Relaxed structures from a DFT study of the aqueous oxidation of the Ge-Si bond of GeHF2-SiH3 (a cluster model of SiGe) by H2O2; 3 further explicit waters, multistep oxidation

They can include metastable forms and fragments. Learned potentials proposed many of the starting structures.

The reactants' complex (2 F, 1 Ge, 12 H, 5 O and 1 Si atoms, singlet), relaxed in B3LYP-D4 in a continuum of water:
21
pbc="F F F"
F 1.605 2.668 1.802
Ge 1.217 1.056 1.057
F 0.261 1.749 -0.314
Si 3.301 0.211 0.244
O 0.602 -1.178 -0.025
O -0.171 -2.056 0.81
O -2.23 0.879 -1.021
O -2.398 -0.631 1.275
O -0.81 -1.118 -2.267
H 0.219 0.505 2.073
H 3.615 -1.023 0.997
H 3.133 -0.063 -1.201
H 4.345 1.24 0.464
H 0.109 -1.186 -0.903
H -0.981 -1.51 1.032
H -1.42 1.388 -0.813
H -2.877 1.52 -1.353
H -2.289 -0.031 2.03
H -2.447 -0.04 0.487
H -1.317 -1.934 -2.4
H -1.469 -0.446 -1.973

The products' complex (2 F, 1 Ge, 12 H, 5 O and 1 Si atoms, singlet), relaxed in B3LYP-D4 in a continuum of water:
21
pbc="F F F"
F -1.707 0.571 -2.326
Ge -1.573 0.729 -0.557
F -1.973 2.529 -0.704
Si 0.986 2.488 -0.254
O 0.12 1.08 -0.067
O -1.111 -1.252 -0.625
O -0.972 -2.26 1.808
O 1.101 -0.526 2.018
O 1.277 -1.709 -1.7
H -2.708 0.401 0.397
H 0.518 3.543 0.675
H 0.907 2.977 -1.65
H 2.388 2.138 0.072
H -0.667 -3.18 1.839
H -0.224 -1.446 -1.051
H -1.098 -1.691 0.282
H -0.18 -1.71 2.039
H 1.114 0.054 2.794
H 0.771 0.04 1.284
H 1.785 -0.886 -1.623
H 1.248 -1.893 -2.653

An intermediate (2 F, 1 Ge, 12 H, 5 O and 1 Si atoms, singlet), relaxed in B3LYP-D4 in a continuum of water:
21
pbc="F F F"
F 1.354 1.897 -0.008
Ge -0.406 2.713 0.172
F -1.179 1.404 -1.06
Si -2.212 -0.994 1.702
O 1.712 1.048 -2.534
O 0.609 0.124 -2.594
O 0.724 -1.647 -0.67
O 2.086 -0.428 1.072
O -1.633 -0.911 0.138
H -0.751 1.746 1.423
H -1.117 -0.802 2.681
H -3.261 0.032 1.905
H -2.777 -2.354 1.855
H -1.553 -0.02 -0.289
H -0.156 0.64 -2.232
H 0.776 -1.032 -1.475
H 1.344 -1.215 0.05
H 1.717 1.337 -1.586
H 3.048 -0.534 0.997
H -0.218 -1.499 -0.323
H 1.894 0.494 0.777

An intermediate (2 F, 1 Ge, 12 H, 5 O and 1 Si atoms, singlet), relaxed in B3LYP-D4 in a continuum of water:
21
pbc="F F F"
F -2.922 0.234 -1.433
Ge -1.751 1.086 -2.72
F -0.283 -0.042 -2.202
Si 3.295 -0.14 0.208
O 1.018 -1.172 -0.295
O 1.612 -0.067 0.433
O -2.278 0.152 1.014
O -0.371 1.832 0.856
O -0.972 -2.005 1.425
H -1.316 2.224 -1.636
H 3.609 0.019 -1.228
H 3.762 1.004 1.018
H 3.8 -1.432 0.718
H 0.509 -0.702 -1.022
H 0.404 1.24 0.721
H -1.82 -0.755 1.192
H -2.592 0.143 0.052
H -1.516 0.857 1.027
H -0.571 2.177 -0.039
H -1.402 -2.811 1.098
H -0.215 -1.841 0.813

An intermediate (2 F, 1 Ge, 12 H, 5 O and 1 Si atoms, singlet), relaxed in B3LYP-D4 in a continuum of water:
21
pbc="F F F"
F -4.086 -0.693 -0.392
Ge -2.985 0.789 -0.247
F -2.739 0.593 1.61
Si -0.525 0.306 -1.354
O 1.172 0.034 -1.901
O 1.235 -1.137 -2.754
O 2.857 -0.463 -0.058
O 1.469 -1.218 1.825
O -0.224 0.68 2.594
H -4.153 1.853 -0.123
H -1.15 0.522 -2.674
H -0.088 1.464 -0.543
H -0.748 -1.005 -0.708
H 2.21 -0.221 -0.826
H 1.445 -0.743 -3.62
H 3.334 0.347 0.197
H 0.952 -1.991 1.546
H 2.245 -0.789 0.79
H 0.799 -0.517 2.085
H 0.117 1.548 2.327
H -1.137 0.643 2.226

An intermediate (2 F, 1 Ge, 12 H, 5 O and 1 Si atoms, singlet), relaxed in B3LYP-D4 in a continuum of water:
21
pbc="F F F"
F -1.181 -1.853 2.046
Ge -2.682 -1.189 1.051
F -1.769 -1.415 -0.649
Si 1.647 -0.357 0.466
O 2.511 -0.341 -2.068
O 1.676 0.414 -1.156
O 1.327 -1.217 2.364
O -1.811 2.335 -0.624
O -0.758 0.463 -2.004
H -2.147 0.348 1.183
H 3.049 -0.155 0.877
H 1.272 -1.709 0.015
H 0.635 0.635 0.88
H 3.22 0.298 -2.265
H 1.459 -0.631 3.128
H 0.367 -1.481 2.38
H 0.237 0.464 -1.752
H -2.038 1.785 0.155
H -2.662 2.661 -0.961
H -1.172 -0.333 -1.528
H -1.179 1.28 -1.537

An intermediate (2 F, 1 Ge, 12 H, 5 O and 1 Si atoms, singlet), relaxed in B3LYP-D4 in a continuum of water:
21
pbc="F F F"
F -2.786 -0.432 1.418
Ge -2.298 -2.167 0.751
F -2.368 -1.539 -1.065
Si 1.121 0.916 -0.019
O 2.52 -0.096 -2.303
O 1.207 0.342 -1.926
O 0.862 1.573 1.718
O -1.191 0.904 3.011
O -0.293 -1.51 -2.65
H -0.718 -1.808 0.857
H 2.045 2.007 -0.367
H 1.718 -0.364 0.396
H -0.324 1.018 -0.282
H 2.731 0.514 -3.035
H 1.62 1.624 2.326
H 0.013 1.295 2.265
H 0.15 -2.368 -2.553
H -1.678 1.687 3.312
H -1.816 0.411 2.417
H -1.084 -1.546 -2.047
H 0.57 -0.458 -2.224
